Relaxed structures from a DFT study of these cases:
- an O vacancy with added H near the interface of amorphous Al2O3 on bixbyite In2O3(001)
- an O vacancy near the interface of amorphous Al2O3 on bixbyite In2O3(001)

They can include metastable forms and reference structures, such as a clean host or a free molecule. Learned potentials proposed many of the starting structures, and made any amorphous part.

A periodic cell (Al44HIn48O137, charge +3), relaxed in r2SCAN:
230
Lattice="10.1571 0 0 0 10.1571 0 0 0 26.5713" pbc="T T T"
O 6.519 4.048 0.097
O 1.975 4.505 0.306
O 3.879 9.452 0.338
In 2.667 7.777 0.976
In 7.877 2.691 1.124
In 0.087 4.946 1.115
In 0.207 9.832 1.079
In 7.607 7.749 1.155
In 5.287 0.561 1.252
In 2.71 2.77 1.257
In 5.357 5.427 1.275
O 9.31 1.244 2.092
O 1.194 6.444 2.147
O 6.309 9.094 2.134
O 4.206 4.025 2.228
O 4.002 6.79 2.336
O 1.712 9.175 2.417
O 3.66 1.326 2.549
O 8.729 4.135 2.489
O 6.789 6.344 2.531
O 9.07 8.663 2.469
O 6.498 1.743 2.617
O 1.363 3.632 2.69
In 7.817 0.126 3.327
In 2.647 5.251 3.319
In 9.961 2.682 3.691
In 0.468 7.766 3.659
In 5.5 7.773 3.671
In 4.913 2.676 3.767
In 2.645 0.166 4
In 7.779 5.234 4.066
O 1.329 1.712 4.844
O 6.424 3.693 4.833
O 9.086 6.827 4.813
O 3.985 8.738 4.772
O 8.723 1.279 4.873
O 3.641 4.151 4.903
O 1.715 6.366 4.894
O 6.769 9.21 4.863
O 6.298 6.455 5.238
O 1.225 9.123 5.217
O 4.075 1.351 5.287
O 9.188 4.043 5.27
In 0.127 0.508 6.22
In 2.659 2.727 6.215
In 7.754 2.709 6.222
In 5.191 4.925 6.224
In 0.132 5.608 6.22
In 2.645 7.8 6.216
In 7.725 7.796 6.205
In 5.202 9.98 6.207
O 6.309 1.379 7.189
O 1.242 4.075 7.207
O 4.079 6.47 7.209
O 9.154 9.14 7.194
O 1.682 1.307 7.6
O 6.764 4.146 7.561
O 8.7 6.388 7.565
O 6.38 8.764 7.645
O 3.605 9.234 7.575
O 9.079 1.742 7.651
O 3.988 3.694 7.67
O 1.307 6.857 7.671
In 7.723 0.182 8.389
In 2.659 5.28 8.403
In 0.465 2.725 8.737
In 5.539 2.734 8.737
In 4.815 7.833 8.756
In 9.908 7.819 8.754
In 2.635 0.202 9.114
In 7.717 5.279 9.072
O 9.091 3.705 9.85
O 6.757 1.304 9.945
O 3.989 1.786 9.928
O 6.359 6.862 9.883
O 1.69 4.17 9.965
O 3.577 6.424 9.979
O 1.264 8.803 9.951
O 8.674 9.254 9.97
O 6.322 4.094 10.321
O 9.12 6.481 10.337
O 1.216 1.404 10.402
O 4.018 9.196 10.374
In 7.757 2.725 11.217
In 0.135 4.957 11.217
In 5.173 0.591 11.282
In 2.656 2.769 11.292
In 5.179 5.642 11.253
In 7.682 7.818 11.274
In 2.597 7.852 11.306
In 0.066 10.02 11.322
O 4.077 4.126 12.222
O 6.229 9.184 12.236
O 1.154 6.493 12.317
O 9.143 1.387 12.399
O 8.753 4.147 12.559
O 6.416 1.87 12.66
O 6.688 6.399 12.708
O 3.936 6.925 12.696
O 9.012 8.773 12.695
O 3.614 1.424 12.818
O 1.376 3.741 12.755
O 1.569 9.227 12.851
In 7.626 0.152 13.427
In 2.633 5.388 13.444
In 9.986 2.817 13.776
In 4.906 2.879 13.779
In 5.396 7.874 13.812
In 0.291 7.752 13.879
In 7.877 5.254 14.049
In 2.607 0.244 14.198
O 3.882 4.489 14.86
O 8.835 6.856 14.932
O 6.874 8.996 14.921
O 1.039 1.524 15.047
O 4.065 9.096 14.969
O 6.65 3.743 15.082
O 1.777 6.693 15.077
O 8.502 1.296 15.165
O 5.651 1.372 15.229
O 9.325 4.09 15.333
O 6.189 6.41 15.575
O 10.149 9.136 15.714
Al 7.094 2.142 15.774
Al 7.524 7.653 15.784
Al 9.925 0.685 15.966
Al 4.76 0.128 16.088
O 3.258 1.091 16.292
O 1.625 3.851 16.367
Al 6.12 4.851 16.377
Al 3.241 4.585 16.456
H 0.546 8.893 16.493
Al 0.007 4.649 16.749
Al 1.898 2.067 16.774
Al 1.751 6.958 16.779
O 4.785 3.933 17.168
O 7.599 4.898 17.449
O 0.512 1.119 17.53
O 7.264 2.051 17.53
O 0.224 6.312 17.458
O 7.502 7.804 17.52
O 2.987 5.947 17.564
O 5.595 9.817 17.561
O 1.553 8.442 17.755
O 9.79 3.789 18.322
O 2.497 2.803 18.425
Al 8.019 3.392 18.454
Al 7.821 6.361 18.462
Al 4.248 3.103 18.636
Al 5.937 8.239 18.595
Al 6.522 0.757 18.714
O 4.175 7.882 18.91
Al 0.263 7.631 18.983
Al 2.702 8.743 19.13
Al 0.724 0.627 19.273
O 6.294 6.526 19.301
O 5.02 1.693 19.376
Al 1.117 3.535 19.389
Al 3.345 6.13 19.404
O 2.472 0.238 19.622
O 9.823 9.345 19.566
O 6.899 3.822 19.704
O 4.309 4.512 19.673
O 9.04 6.736 19.685
O 6.793 9.376 19.655
O 7.775 1.4 19.972
O 1.816 7.38 19.989
O 1.869 4.941 20.149
O 0.357 2.116 20.182
Al 6.011 5.244 20.539
Al 8.268 9.735 20.667
Al 3.981 0.951 20.794
Al 6.552 2.498 20.942
O 4.153 6.325 21.111
Al 3.765 4.155 21.449
O 3.123 2.428 21.467
Al 8.597 6.697 21.451
Al 9.322 2.212 21.593
O 5.579 1.185 21.74
O 7.295 5.61 21.737
Al 1.689 6.072 21.685
O 3.719 9.486 21.728
O 5.486 3.919 21.782
O 7.918 8.314 21.825
O 9.216 0.467 21.975
O 7.809 2.901 22.101
O 10.103 6.032 22.088
Al 4.003 7.725 22.21
O 0.194 3.357 22.477
O 2.525 4.63 22.612
Al 1.856 2.817 22.831
O 2.373 7.36 22.77
O 1.5 0.958 22.931
Al 6.965 4.187 23.119
Al 2.937 10.14 23.193
Al 0.019 0.043 23.415
Al 6.957 8.275 23.384
Al 5.75 1.158 23.502
Al 10.013 4.864 23.493
O 5.236 7.717 23.461
O 0.117 8.538 23.946
O 6.922 10.002 23.988
O 4.108 0.92 24.095
O 6.18 2.715 24.153
O 8.452 4.62 24.186
O 6.146 5.372 24.159
O 7.973 7.323 24.431
Al 1.758 7.679 24.533
O 1.641 3.182 24.588
O 0.906 5.851 24.572
O 2.523 9.315 24.629
O 9.502 1.055 24.757
Al 4.853 6.313 24.906
Al 2.363 4.89 25.226
O 4.13 4.55 25.297
Al 7.495 5.744 25.305
Al 7.943 0.353 25.39
O 3.15 6.772 25.394
Al 9.456 7.752 25.414
Al 0.479 2.247 25.584
Al 5.297 3.243 25.593
Al 3.235 0.454 25.752
O 6.028 6.717 26.287
O 0.902 8.059 26.31
O 8.623 9.14 26.303
O 4.231 1.987 26.426
O 1.606 1.156 26.504
O 6.94 1.188 26.501
O 9.602 3.224 26.561
O 8.805 6.328 26.555

A periodic cell (Al44HIn48O137, charge +3), relaxed in r2SCAN:
230
Lattice="10.1571 0 0 0 10.1571 0 0 0 26.5713" pbc="T T T"
O 6.512 4.068 0.075
O 1.96 4.5 0.308
O 3.874 9.46 0.333
In 2.667 7.778 0.974
In 7.87 2.704 1.119
In 0.078 4.959 1.109
In 0.203 9.829 1.072
In 5.285 0.564 1.246
In 7.603 7.753 1.157
In 2.708 2.77 1.258
In 5.355 5.432 1.277
O 9.31 1.246 2.081
O 1.199 6.444 2.143
O 6.308 9.098 2.136
O 4.212 4.022 2.224
O 4.005 6.791 2.34
O 1.716 9.177 2.414
O 3.669 1.327 2.547
O 8.735 4.133 2.487
O 6.795 6.34 2.532
O 9.074 8.661 2.468
O 6.505 1.744 2.612
O 1.372 3.632 2.696
In 7.824 0.127 3.321
In 2.659 5.246 3.317
In 9.976 2.671 3.685
In 0.482 7.766 3.656
In 5.517 7.764 3.673
In 4.928 2.675 3.764
In 2.666 0.155 3.996
In 7.797 5.227 4.066
O 1.352 1.702 4.84
O 6.449 3.678 4.835
O 9.111 6.813 4.811
O 4.008 8.73 4.77
O 8.746 1.266 4.869
O 3.664 4.145 4.904
O 1.737 6.359 4.889
O 6.794 9.198 4.862
O 6.325 6.444 5.241
O 1.254 9.11 5.217
O 4.106 1.339 5.284
O 9.213 4.032 5.268
In 0.158 0.495 6.215
In 2.692 2.712 6.21
In 7.786 2.694 6.221
In 5.225 4.906 6.225
In 0.166 5.589 6.215
In 2.678 7.784 6.213
In 7.759 7.783 6.202
In 5.235 9.969 6.206
O 6.348 1.36 7.196
O 1.278 4.056 7.207
O 4.117 6.451 7.206
O 9.192 9.122 7.19
O 1.726 1.286 7.593
O 9.119 1.725 7.648
O 6.805 4.13 7.564
O 8.741 6.371 7.566
O 6.424 8.748 7.643
O 3.652 9.209 7.566
O 4.031 3.67 7.671
O 1.349 6.83 7.666
In 7.767 0.162 8.389
In 2.702 5.256 8.4
In 0.515 2.7 8.734
In 5.588 2.716 8.743
In 4.873 7.805 8.748
In 9.953 7.797 8.746
In 2.693 0.18 9.1
In 7.777 5.251 9.074
O 4.048 1.754 9.928
O 9.146 3.673 9.853
O 6.421 6.837 9.889
O 1.323 8.777 9.918
O 6.814 1.281 9.954
O 1.75 4.14 9.97
O 3.643 6.386 9.973
O 8.725 9.227 9.967
O 6.392 4.065 10.324
O 9.188 6.449 10.345
O 1.273 1.379 10.393
O 4.093 9.175 10.353
In 7.82 2.691 11.229
In 0.192 4.912 11.221
In 5.236 0.568 11.293
In 2.721 2.724 11.294
In 5.251 5.607 11.254
In 2.671 7.832 11.268
In 7.745 7.787 11.281
In 0.126 9.994 11.303
O 4.162 4.066 12.209
O 6.295 9.158 12.242
O 1.239 6.449 12.321
O 9.216 1.355 12.426
O 8.838 4.088 12.569
O 6.485 1.845 12.684
O 6.754 6.358 12.729
O 4.006 6.912 12.674
O 9.086 8.746 12.682
O 3.693 1.383 12.837
O 1.44 3.693 12.75
O 1.675 9.186 12.758
In 7.703 0.129 13.437
In 2.735 5.324 13.376
In 4.962 2.83 13.842
In 10.08 2.765 13.82
In 0.4 7.719 13.813
In 5.443 7.862 13.807
In 7.927 5.16 14.048
In 2.653 0.171 14.183
O 3.994 4.543 14.839
O 8.963 6.778 14.864
O 6.972 8.934 14.892
O 1.141 1.454 15.01
O 4.122 9.078 14.996
O 6.702 3.669 15.111
O 1.965 6.389 15.241
O 8.66 1.05 15.285
O 5.8 1.285 15.254
O 9.339 4.024 15.365
O 6.273 6.412 15.592
O 0.658 8.871 15.62
Al 7.638 7.569 15.654
Al 7.266 2.05 15.787
Al 0.047 0.361 15.924
Al 4.779 0.14 16.112
O 3.349 1.17 16.305
Al 6.044 4.822 16.33
Al 3.063 5.011 16.288
O 1.652 3.892 16.362
Al 0.069 4.731 16.723
Al 1.532 7.383 16.68
Al 1.946 2.122 16.762
O 4.652 4.112 17.143
O 7.554 4.941 17.413
O 0.152 6.432 17.445
O 7.837 7.838 17.419
O 0.576 1.074 17.476
O 7.287 2.051 17.555
O 2.853 6.184 17.62
O 5.566 9.748 17.598
H 8.082 8.662 17.863
O 1.501 8.547 18.054
O 9.776 3.876 18.297
Al 8.01 3.46 18.407
O 2.431 2.791 18.457
Al 4.168 3.18 18.548
Al 7.825 6.343 18.465
Al 6.484 0.798 18.729
Al 5.692 8.296 18.776
Al 0.238 7.636 19.044
Al 0.681 0.643 19.223
O 6.241 6.605 19.169
O 4.043 7.955 19.179
O 4.969 1.753 19.329
Al 1.071 3.549 19.381
Al 3.22 6.128 19.397
Al 2.572 8.781 19.456
O 4.261 4.552 19.648
O 6.852 9.344 19.573
O 9.72 9.391 19.579
O 6.89 3.877 19.674
O 8.977 6.767 19.718
O 2.398 0.325 19.755
O 7.678 1.385 20.03
O 0.25 2.138 20.135
O 1.825 4.95 20.165
O 1.68 7.375 20.211
Al 5.921 5.284 20.49
Al 8.237 9.782 20.704
Al 3.896 1.031 20.779
Al 6.491 2.546 20.923
O 4.151 6.292 21.145
Al 3.707 4.225 21.444
O 3.072 2.493 21.48
Al 8.531 6.731 21.485
Al 9.272 2.241 21.588
O 5.507 1.21 21.715
O 5.438 3.936 21.747
O 7.194 5.675 21.694
Al 1.607 6.114 21.718
O 3.668 9.465 21.712
O 7.853 8.357 21.841
O 9.181 0.503 22.006
O 7.76 2.949 22.077
O 10.025 6.045 22.124
Al 3.978 7.706 22.235
O 0.154 3.363 22.485
O 2.465 4.669 22.631
Al 1.823 2.839 22.833
O 2.358 7.357 22.823
O 1.483 0.968 22.932
Al 6.903 4.218 23.095
Al 2.909 10.131 23.192
Al 0.003 0.065 23.426
Al 6.913 8.303 23.409
Al 5.712 1.18 23.479
Al 9.97 4.864 23.512
O 5.197 7.747 23.493
O 0.09 8.553 23.947
O 6.89 10.033 23.987
O 4.085 0.913 24.087
O 6.132 2.739 24.129
O 6.101 5.399 24.148
O 8.396 4.632 24.172
O 7.94 7.332 24.427
O 1.616 3.19 24.592
O 0.863 5.857 24.596
Al 1.73 7.695 24.561
O 2.489 9.332 24.644
O 9.488 1.065 24.775
Al 4.818 6.331 24.922
Al 2.332 4.892 25.225
O 4.103 4.566 25.302
Al 7.455 5.745 25.305
Al 7.922 0.368 25.389
O 3.119 6.788 25.431
Al 9.425 7.758 25.408
Al 0.467 2.255 25.595
Al 5.274 3.259 25.584
Al 3.224 0.464 25.75
O 6.004 6.728 26.291
O 0.871 8.07 26.319
O 8.592 9.147 26.298
O 4.22 1.996 26.418
O 1.597 1.167 26.513
O 6.924 1.211 26.497
O 8.779 6.332 26.549
O 9.584 3.244 26.553

A periodic cell (Al44HIn48O137, net moment 1 μB), relaxed in r2SCAN:
230
Lattice="10.1571 0 0 0 10.1571 0 0 0 26.5713" pbc="T T T"
O 6.497 4.039 0.099
O 1.96 4.5 0.27
O 3.877 9.465 0.33
In 2.67 7.775 0.964
In 7.869 2.689 1.123
In 0.087 4.948 1.108
In 7.606 7.75 1.148
In 0.206 9.83 1.067
In 5.285 0.565 1.25
In 2.706 2.779 1.245
In 5.36 5.431 1.276
O 9.311 1.241 2.081
O 1.201 6.444 2.134
O 6.308 9.094 2.126
O 4.204 4.026 2.22
O 4.007 6.792 2.325
O 1.718 9.177 2.402
O 3.66 1.333 2.537
O 8.729 4.132 2.482
O 6.798 6.341 2.525
O 9.075 8.659 2.458
O 6.501 1.741 2.613
O 1.362 3.641 2.675
In 7.824 0.122 3.328
In 2.657 5.25 3.323
In 9.971 2.677 3.69
In 0.477 7.765 3.657
In 5.513 7.766 3.676
In 4.919 2.678 3.769
In 2.658 0.159 3.996
In 7.791 5.228 4.07
O 1.346 1.709 4.829
O 6.441 3.683 4.829
O 9.101 6.817 4.803
O 3.994 8.731 4.757
O 8.738 1.274 4.866
O 3.656 4.145 4.901
O 1.726 6.362 4.882
O 6.783 9.198 4.853
O 6.314 6.445 5.234
O 1.242 9.116 5.206
O 4.094 1.342 5.274
O 9.207 4.035 5.262
In 0.149 0.5 6.226
In 2.68 2.715 6.224
In 7.772 2.702 6.235
In 5.214 4.912 6.241
In 0.154 5.593 6.228
In 2.666 7.787 6.221
In 7.749 7.788 6.212
In 5.223 9.975 6.212
O 6.329 1.371 7.19
O 1.264 4.059 7.211
O 4.098 6.454 7.206
O 9.177 9.128 7.183
O 1.711 1.292 7.582
O 9.107 1.735 7.647
O 6.791 4.137 7.564
O 8.726 6.371 7.56
O 6.407 8.756 7.632
O 3.637 9.22 7.551
O 4.016 3.675 7.674
O 1.334 6.83 7.658
In 7.745 0.175 8.405
In 2.681 5.257 8.433
In 0.494 2.714 8.757
In 5.564 2.719 8.771
In 4.858 7.812 8.758
In 9.941 7.799 8.759
In 2.676 0.189 9.104
In 7.76 5.262 9.091
O 4.011 1.763 9.944
O 9.114 3.687 9.864
O 6.405 6.842 9.87
O 1.313 8.784 9.894
O 6.784 1.294 9.954
O 1.717 4.146 9.995
O 3.626 6.397 9.978
O 8.71 9.229 9.951
O 6.362 4.079 10.322
O 9.176 6.459 10.35
O 4.081 9.178 10.335
O 1.251 1.387 10.365
In 5.19 0.573 11.325
In 2.671 2.703 11.348
In 7.788 2.719 11.261
In 0.149 4.906 11.277
In 5.236 5.619 11.278
In 2.659 7.846 11.283
In 7.718 7.811 11.282
In 0.106 10.018 11.294
O 4.122 4.064 12.199
O 6.278 9.17 12.233
O 1.215 6.46 12.341
O 9.181 1.388 12.361
O 8.779 4.125 12.625
O 6.427 1.858 12.667
O 6.769 6.386 12.681
O 4.001 6.912 12.688
O 9.065 8.79 12.672
O 1.667 9.217 12.684
O 1.38 3.681 12.787
O 3.632 1.356 12.883
In 7.676 0.173 13.437
In 2.71 5.314 13.384
In 0.382 7.775 13.793
In 5.468 7.838 13.848
In 4.926 2.822 13.857
In 9.996 2.751 13.902
In 7.954 5.315 14.117
In 2.573 0.099 14.275
O 4.008 4.525 14.824
O 8.962 6.974 14.934
O 6.902 9.02 14.889
O 4.14 9.063 15.028
O 8.668 1.277 15.132
O 1.071 1.427 15.074
O 6.735 3.711 15.102
O 5.779 1.346 15.259
O 2.023 6.306 15.257
O 9.4 4.21 15.359
O 6.349 6.424 15.471
O 1.061 8.916 15.476
Al 7.247 2.108 15.775
Al 7.687 7.812 15.829
Al 10.096 0.231 16.017
Al 4.802 0.159 16.104
O 3.353 1.171 16.294
Al 6.077 4.874 16.292
Al 3.091 5 16.278
O 1.684 3.881 16.393
H 8.963 9.303 16.518
Al 1.638 7.435 16.609
Al 1.923 2.087 16.732
Al 0.148 4.811 16.726
O 4.695 4.142 17.129
O 7.53 4.957 17.441
O 0.216 6.524 17.398
O 0.598 1.071 17.506
O 7.34 2.081 17.549
O 7.335 7.787 17.54
O 2.91 6.192 17.605
O 5.588 9.87 17.611
O 1.558 8.6 17.993
O 9.828 3.926 18.295
Al 8.06 3.498 18.379
O 2.492 2.776 18.456
Al 4.216 3.203 18.531
Al 7.759 6.389 18.473
Al 6.554 0.807 18.719
Al 5.907 8.288 18.651
Al 0.266 7.678 18.968
O 4.183 7.952 19.086
Al 0.749 0.613 19.22
Al 2.691 8.767 19.331
O 5.062 1.826 19.379
Al 1.124 3.534 19.356
Al 3.332 6.167 19.363
O 6.291 6.575 19.413
O 4.343 4.574 19.641
O 9.806 9.376 19.634
O 2.494 0.297 19.736
O 6.992 3.848 19.712
O 9.025 6.758 19.662
O 6.796 9.421 19.682
O 7.785 1.407 20.043
O 0.319 2.118 20.122
O 1.763 7.375 20.117
O 1.905 4.905 20.175
Al 6.045 5.207 20.52
Al 8.278 9.751 20.675
Al 3.94 1.032 20.764
Al 6.503 2.513 20.907
O 4.002 6.297 21.168
Al 3.699 4.255 21.404
Al 8.591 6.699 21.419
Al 9.244 2.21 21.5
O 3.097 2.492 21.478
Al 1.696 6.141 21.648
O 5.528 1.207 21.732
O 3.715 9.484 21.747
O 5.447 3.946 21.757
O 7.299 5.606 21.761
O 7.913 8.312 21.829
O 9.192 0.487 22.004
O 7.75 2.889 22.11
O 10.101 6.056 22.076
Al 3.972 7.731 22.224
O 0.14 3.352 22.418
O 2.47 4.665 22.652
Al 1.812 2.847 22.787
O 2.347 7.401 22.818
O 1.496 0.976 22.94
Al 6.955 4.192 23.101
Al 2.928 10.15 23.192
Al 0.009 0.074 23.412
Al 6.948 8.271 23.367
Al 5.737 1.17 23.479
Al 10.015 4.867 23.453
O 5.229 7.697 23.459
O 0.098 8.569 23.957
O 6.9 10.001 23.979
O 4.107 0.916 24.102
O 6.163 2.717 24.155
O 8.455 4.625 24.174
O 6.138 5.357 24.172
O 7.956 7.327 24.431
Al 1.741 7.704 24.54
O 1.57 3.21 24.555
O 0.859 5.885 24.585
O 2.504 9.342 24.643
O 9.486 1.06 24.773
Al 4.84 6.311 24.897
Al 2.328 4.897 25.178
O 4.1 4.556 25.268
Al 7.497 5.744 25.287
Al 7.928 0.345 25.38
O 3.139 6.787 25.401
Al 9.449 7.745 25.399
Al 0.457 2.261 25.576
Al 5.276 3.261 25.575
Al 3.233 0.471 25.745
O 6.015 6.717 26.28
O 0.888 8.07 26.314
O 8.608 9.132 26.293
O 4.226 2.002 26.42
O 1.604 1.182 26.491
O 6.938 1.177 26.503
O 8.794 6.325 26.549
O 9.583 3.23 26.563

A periodic cell (Al44HIn48O137, charge +1), relaxed in r2SCAN:
230
Lattice="10.1571 0 0 0 10.1571 0 0 0 26.5713" pbc="T T T"
O 6.502 4.047 0.119
O 1.976 4.529 0.286
O 3.887 9.488 0.342
In 2.685 7.787 0.951
In 7.884 2.707 1.113
In 0.09 4.973 1.082
In 7.607 7.766 1.138
In 0.219 9.847 1.062
In 5.299 0.585 1.243
In 2.713 2.792 1.24
In 5.352 5.442 1.253
O 9.318 1.252 2.088
O 1.202 6.449 2.138
O 6.312 9.105 2.131
O 4.209 4.041 2.231
O 4.009 6.8 2.33
O 1.722 9.178 2.41
O 3.667 1.341 2.545
O 8.745 4.143 2.479
O 6.797 6.348 2.521
O 9.077 8.669 2.465
O 6.51 1.75 2.621
O 1.374 3.637 2.684
In 7.825 0.126 3.318
In 2.658 5.251 3.309
In 0.477 7.764 3.646
In 9.977 2.676 3.678
In 5.518 7.765 3.662
In 4.917 2.678 3.76
In 2.663 0.154 3.987
In 7.786 5.224 4.054
O 1.343 1.696 4.831
O 6.439 3.677 4.828
O 9.102 6.808 4.801
O 3.999 8.72 4.76
O 8.74 1.266 4.865
O 3.651 4.137 4.906
O 1.725 6.352 4.881
O 6.787 9.191 4.855
O 6.309 6.435 5.233
O 1.246 9.105 5.209
O 4.095 1.331 5.279
O 9.199 4.026 5.26
In 0.144 0.484 6.213
In 2.677 2.699 6.214
In 7.77 2.686 6.222
In 5.211 4.896 6.232
In 0.15 5.58 6.213
In 2.663 7.771 6.212
In 7.744 7.77 6.201
In 5.219 9.955 6.203
O 6.33 1.348 7.181
O 1.255 4.038 7.203
O 4.091 6.433 7.202
O 9.174 9.107 7.178
O 1.708 1.27 7.582
O 9.101 1.709 7.639
O 6.783 4.11 7.558
O 8.715 6.347 7.555
O 6.399 8.732 7.63
O 3.631 9.195 7.552
O 4.011 3.654 7.671
O 1.325 6.809 7.651
In 7.743 0.145 8.392
In 2.67 5.231 8.416
In 0.49 2.683 8.746
In 5.556 2.686 8.756
In 4.848 7.785 8.752
In 9.925 7.768 8.75
In 2.659 0.152 9.101
In 7.752 5.226 9.082
O 6.772 1.253 9.938
O 4.001 1.722 9.927
O 9.105 3.641 9.852
O 6.391 6.804 9.858
O 1.297 8.746 9.89
O 8.696 9.191 9.947
O 1.71 4.107 9.979
O 3.609 6.366 9.963
O 6.356 4.037 10.308
O 9.164 6.415 10.338
O 4.061 9.139 10.335
O 1.228 1.344 10.367
In 7.778 2.661 11.247
In 5.178 0.534 11.315
In 2.663 2.662 11.333
In 0.141 4.861 11.262
In 5.214 5.571 11.256
In 2.632 7.802 11.278
In 7.707 7.761 11.28
In 0.092 9.966 11.307
O 4.111 4.017 12.182
O 6.263 9.126 12.223
O 1.195 6.411 12.335
O 9.163 1.329 12.4
O 6.416 1.803 12.645
O 8.776 4.054 12.587
O 6.731 6.329 12.656
O 3.975 6.861 12.662
O 9.054 8.731 12.663
O 1.646 9.161 12.687
O 1.366 3.635 12.762
O 3.607 1.303 12.859
In 2.695 5.264 13.381
In 7.658 0.101 13.461
In 4.902 2.752 13.85
In 0.36 7.71 13.818
In 5.413 7.817 13.809
In 10.01 2.69 13.891
In 7.892 5.195 14.06
In 2.533 0.066 14.276
O 3.946 4.423 14.817
O 8.876 6.87 14.846
O 6.906 8.906 14.88
O 4.119 9.048 15.001
O 1.052 1.399 15.085
O 6.692 3.624 15.075
O 8.652 1.067 15.243
O 5.8 1.259 15.198
O 2.048 6.308 15.226
O 9.322 4.089 15.33
O 6.239 6.317 15.438
O 0.996 8.891 15.481
Al 7.25 2.026 15.781
Al 7.542 7.579 15.756
Al 4.779 0.141 16.087
Al 10.128 0.193 16.099
O 3.344 1.178 16.256
Al 6.033 4.774 16.286
Al 3.054 4.958 16.279
O 1.612 3.878 16.358
Al 1.917 2.102 16.735
Al 0.044 4.773 16.692
Al 1.631 7.322 16.666
O 4.635 4.116 17.13
H 9.265 9.175 17.061
O 0.066 6.526 17.207
O 7.494 4.906 17.393
O 0.623 1.091 17.535
O 7.281 2.089 17.541
O 7.371 7.744 17.48
O 2.829 6.145 17.616
O 5.611 9.875 17.561
O 1.45 8.505 18.038
O 9.774 3.939 18.291
O 2.442 2.807 18.445
Al 8.008 3.47 18.419
Al 9.883 8.085 18.441
Al 7.688 6.318 18.453
Al 4.167 3.213 18.563
Al 5.891 8.307 18.608
Al 6.497 0.831 18.716
O 4.157 8.002 18.95
Al 0.749 0.709 19.277
O 6.233 6.601 19.339
Al 2.622 8.732 19.349
O 4.997 1.812 19.353
Al 1.093 3.608 19.352
Al 3.333 6.221 19.393
O 8.971 6.913 19.539
O 6.781 9.442 19.648
O 9.71 9.541 19.596
O 6.937 3.941 19.71
O 4.28 4.578 19.658
O 2.456 0.282 19.753
O 7.721 1.477 20.005
O 0.308 2.208 20.165
O 1.865 4.923 20.219
O 2.117 7.35 20.304
Al 5.952 5.353 20.589
Al 8.223 9.86 20.679
Al 3.952 1.025 20.773
Al 6.521 2.597 20.917
O 4.327 6.3 21.194
Al 8.599 6.799 21.328
Al 3.728 4.246 21.427
O 3.121 2.493 21.501
Al 9.301 2.294 21.581
Al 1.678 6.179 21.649
O 5.563 1.252 21.722
O 7.313 5.705 21.733
O 5.475 3.967 21.78
O 7.912 8.394 21.814
O 3.757 9.519 21.762
O 9.186 0.56 22.01
O 10.08 6.127 22.047
O 7.791 2.979 22.095
Al 4.013 7.74 22.196
O 0.181 3.409 22.512
O 2.52 4.696 22.663
Al 1.86 2.877 22.822
O 1.509 0.993 22.936
O 2.425 7.367 22.863
Al 6.957 4.258 23.089
Al 2.951 0.014 23.197
Al 0.022 0.095 23.4
Al 9.989 4.959 23.437
Al 6.955 8.318 23.358
Al 5.749 1.21 23.473
O 5.233 7.765 23.496
O 0.128 8.589 23.948
O 6.92 10.047 23.977
O 4.125 0.946 24.111
O 6.182 2.756 24.154
O 8.449 4.686 24.173
O 6.14 5.416 24.165
O 7.967 7.39 24.436
Al 1.776 7.724 24.544
O 1.684 3.18 24.601
O 0.887 5.888 24.579
O 2.515 9.371 24.652
O 9.512 1.079 24.774
Al 4.85 6.382 24.894
Al 2.354 4.897 25.183
O 4.133 4.606 25.312
Al 7.503 5.809 25.27
Al 7.945 0.378 25.375
Al 9.465 7.793 25.396
O 3.154 6.829 25.455
Al 0.492 2.273 25.573
Al 5.291 3.285 25.577
Al 3.248 0.492 25.747
O 6.039 6.752 26.291
O 0.895 8.096 26.322
O 8.625 9.169 26.305
O 4.239 2.025 26.43
O 1.612 1.189 26.523
O 6.954 1.197 26.51
O 8.809 6.358 26.543
O 9.607 3.243 26.554
